Relaxed crystal structures

LiSi2N3 (Cmc21), relaxed in rev-vdW-DF2:
{"group": "Cmc2_1", "cell": {"a": 9.234, "b": 5.3, "c": 4.801}, "sites": [["Li", "4a", 0, 0.3405, 0], ["Si", "8b", 0.1654, 0.836, 0.0113], ["N", "8b", 0.1966, 0.8593, 0.3738], ["N", "4a", 0, 0.2778, 0.4288]]}

Li2B3N3I2 (P321), relaxed in rev-vdW-DF2:
{"group": "P321", "cell": {"a": 4.364, "c": 10.856}, "sites": [["B", "3e", 0.3333, 0, 0], ["N", "3e", 0.6667, 0, 0], ["I", "2d", "1/3", "2/3", 0.3305], ["Li", "2d", "1/3", "2/3", 0.5893]]}

Li2B3N3Br2 (P321), relaxed in rev-vdW-DF2:
{"group": "P321", "cell": {"a": 4.34, "c": 9.979}, "sites": [["B", "3e", 0.3333, 0, 0], ["N", "3e", 0.6667, 0, 0], ["Br", "2d", "1/3", "2/3", 0.3474], ["Li", "2d", "1/3", "2/3", 0.61]]}

LiB2N2I (Imm2), relaxed in rev-vdW-DF2:
{"group": "Imm2", "cell": {"a": 5.009, "b": 20.111, "c": 4.354}, "sites": [["B", "2a", 0, 0, 0.0002], ["B", "2b", 0, 0.5, 0.5], ["B", "4c", 0.2498, 0, 0.5002], ["N", "2a", 0, 0, 0.3331], ["N", "2b", 0, 0.5, 0.8333], ["N", "4c", 0.25, 0, 0.8332], ["I", "4d", 0, 0.1775, 0.6619], ["Li", "4d", 0, 0.2615, 0.1617]]}

LiB3N3Br (P-6), relaxed in rev-vdW-DF2:
{"group": "P-6", "cell": {"a": 4.339, "c": 7.065}, "sites": [["B", "3j", 0.3331, -0.0004, 0], ["N", "3j", 0.6669, 0.0005, 0], ["Br", "1d", "1/3", "2/3", 0.5], ["Li", "1f", "2/3", "1/3", 0.5]]}

LiB3N3I (P3), relaxed in rev-vdW-DF2:
{"group": "P3", "cell": {"a": 4.35, "c": 7.262}, "sites": [["N", "1a", 0, 0, 0.0029], ["N", "1b", "1/3", "2/3", 0], ["N", "1c", "2/3", "1/3", 0.0155], ["B", "3d", 0.3322, -0.0017, 0.0038], ["I", "1b", "1/3", "2/3", 0.4995], ["Li", "1c", "2/3", "1/3", 0.3738]]}

Li2B3N3Br2 (P321), relaxed in rev-vdW-DF2:
{"group": "P321", "cell": {"a": 4.34, "c": 9.992}, "sites": [["B", "1a", 0, 0, 0], ["B", "2d", "1/3", "2/3", 0.0006], ["N", "3e", 0.3333, 0, 0], ["Br", "2d", "1/3", "2/3", 0.3477], ["Li", "2d", "1/3", "2/3", 0.6101]]}

Li2B3N3Br2 (P321), relaxed in r2SCAN+rVV10:
{"group": "P321", "cell": {"a": 4.322, "c": 9.833}, "sites": [["N", "1a", 0, 0, 0], ["N", "2d", "1/3", "2/3", -0.0056], ["B", "3e", 0.3335, 0, 0], ["Br", "2d", "1/3", "2/3", 0.3473], ["Li", "2d", "1/3", "2/3", 0.613]]}
